Relaxed structures: P63/mmc Re(10-11) on Fm-3m Cu(110)

4 cells of Re(10-11) on 6 of Cu(110), with [11-2-3] along [1-10]; the film is strained by +1.2% and −3.8% in the plane and +1.4% along its normal. The learned potential PET-MAD placed the film on the substrate, for up to three pairs of terminations. DFT then relaxed up to 6 Å on each side of the interface, with the rest of the substrate held and the rest of the film rigid, and the same atoms of each slab alone.

The interface (Cu60Re48), relaxed in r2SCAN+rVV10:
108
Lattice="-5.0479 0 0 -2.5239 -10.7081 0 0 0 38.4" pbc="T T F"
Cu -6.306 -8.925 7.26
Cu -3.782 -8.925 7.26
Cu -6.306 -5.356 7.26
Cu -3.782 -5.356 7.26
Cu -3.782 -1.787 7.26
Cu -1.258 -1.787 7.26
Cu -5.044 -7.141 8.396
Cu -2.52 -7.141 8.396
Cu -5.044 -3.571 8.396
Cu -2.52 -3.571 8.396
Cu -5.044 -0.002 8.396
Cu -2.52 -0.002 8.396
Cu -6.305 -8.923 9.693
Cu -3.781 -8.923 9.693
Cu -6.305 -5.354 9.693
Cu -3.781 -5.354 9.693
Cu -3.781 -1.784 9.693
Cu -1.257 -1.784 9.693
Cu -5.046 -7.139 10.928
Cu -2.523 -7.139 10.928
Cu -5.046 -3.57 10.928
Cu -2.523 -3.57 10.928
Cu -5.046 0 10.928
Cu -2.523 0 10.928
Cu -6.31 -8.924 12.166
Cu -3.786 -8.924 12.166
Cu -3.786 -5.354 12.166
Cu -1.262 -5.354 12.166
Cu -3.786 -1.785 12.166
Cu -1.262 -1.785 12.166
Cu -2.536 -3.638 13.448
Cu -2.518 -0.007 13.387
Cu -0.008 0 13.383
Cu -5.03 -7.078 13.454
Cu -2.514 -7.068 13.459
Cu -5.071 -3.631 13.457
Cu -6.271 -8.824 14.605
Cu -3.828 -1.895 14.582
Cu -3.738 -8.802 14.683
Cu -1.307 -1.932 14.728
Cu -6.297 -5.35 14.783
Cu -3.813 -5.344 14.769
Cu -5.032 -0.034 15.733
Cu -5.025 -10.677 15.752
Cu -5.064 -6.994 16.146
Cu -2.527 -3.811 16.13
Cu -2.546 -6.952 16.166
Cu -5.068 -3.767 16.371
Cu -6.525 -9.047 16.926
Cu -3.553 -1.761 16.872
Cu -3.92 -9.022 17.084
Cu -1.054 -1.549 17.131
Cu -6.33 -5.511 18.024
Cu -2.653 -0.053 18.316
Cu -3.815 -4.938 18.389
Cu -2.055 -3.18 18.428
Cu -5.507 -7.816 18.463
Cu -2.562 -10.457 18.577
Cu -2.99 -7.438 18.62
Cu -4.527 -2.38 18.806
Re -4.263 -9.361 20.294
Re -5.568 -4.064 20.34
Re -1.289 -1.291 20.319
Re -4.867 -6.49 20.365
Re -6.832 -8.578 20.656
Re -2.408 -5.876 20.655
Re -3.746 -0.524 20.696
Re -3.091 -3.258 20.767
Re -2.963 -10.373 22.458
Re -3.565 -7.7 22.454
Re -4.188 -5.003 22.508
Re -4.85 -2.33 22.467
Re -5.446 -9.593 22.731
Re -6.081 -6.923 22.74
Re -1.635 -4.249 22.789
Re -2.303 -1.566 22.769
Re -2.201 -8.719 24.58
Re -2.828 -6.051 24.593
Re -3.475 -3.355 24.591
Re -4.111 -0.675 24.587
Re -4.107 -10.647 24.912
Re -4.723 -7.975 24.9
Re -5.352 -5.3 24.922
Re -0.941 -2.616 24.921
Re -5.881 -9.753 26.707
Re -6.513 -7.076 26.707
Re -2.096 -4.399 26.707
Re -2.727 -1.722 26.707
Re -3.351 -9.001 27.051
Re -3.982 -6.324 27.051
Re -4.613 -3.647 27.051
Re -5.244 -0.97 27.051
Re -5.167 -8.14 28.899
Re -5.798 -5.463 28.899
Re -1.381 -2.786 28.899
Re -2.012 -0.109 28.899
Re -7.043 -10.052 29.171
Re -2.626 -7.375 29.171
Re -3.257 -4.698 29.171
Re -3.888 -2.021 29.171
Re -3.755 -9.215 30.957
Re -4.386 -6.538 30.957
Re -5.017 -3.861 30.957
Re -0.6 -1.184 30.957
Re -6.342 -8.332 31.219
Re -1.925 -5.655 31.219
Re -2.556 -2.978 31.219
Re -3.187 -0.301 31.219

The strained slab of P63/mmc Re(10-11) alone (Re48), relaxed in r2SCAN+rVV10:
48
Lattice="-5.0479 0 0 -2.5239 -10.7081 0 0 0 24" pbc="T T F"
Re -4.312 -9.469 6.585
Re -4.94 -6.795 6.583
Re -5.576 -4.115 6.584
Re -1.155 -1.44 6.583
Re -6.911 -8.534 6.843
Re -2.495 -5.858 6.842
Re -3.125 -3.181 6.844
Re -3.758 -0.504 6.844
Re -2.985 -10.406 8.665
Re -3.616 -7.729 8.665
Re -4.245 -5.052 8.664
Re -4.878 -2.375 8.665
Re -5.467 -9.651 8.908
Re -6.097 -6.974 8.907
Re -1.68 -4.298 8.909
Re -2.312 -1.62 8.907
Re -2.245 -8.766 10.776
Re -2.876 -6.089 10.776
Re -3.507 -3.412 10.776
Re -4.139 -0.735 10.776
Re -4.137 -10.685 11.093
Re -4.769 -8.008 11.093
Re -5.399 -5.33 11.093
Re -0.982 -2.653 11.092
Re -5.903 -9.787 12.888
Re -6.534 -7.11 12.888
Re -2.118 -4.433 12.888
Re -2.748 -1.756 12.888
Re -3.373 -9.036 13.232
Re -4.004 -6.359 13.232
Re -4.635 -3.682 13.232
Re -5.266 -1.004 13.232
Re -5.189 -8.175 15.081
Re -5.82 -5.498 15.081
Re -1.403 -2.821 15.081
Re -2.034 -0.143 15.081
Re -7.065 -10.087 15.352
Re -2.648 -7.41 15.352
Re -3.279 -4.732 15.352
Re -3.91 -2.055 15.352
Re -3.777 -9.249 17.139
Re -4.408 -6.572 17.139
Re -5.039 -3.895 17.139
Re -0.622 -1.218 17.139
Re -6.364 -8.367 17.4
Re -1.947 -5.69 17.4
Re -2.578 -3.013 17.4
Re -3.209 -0.336 17.4
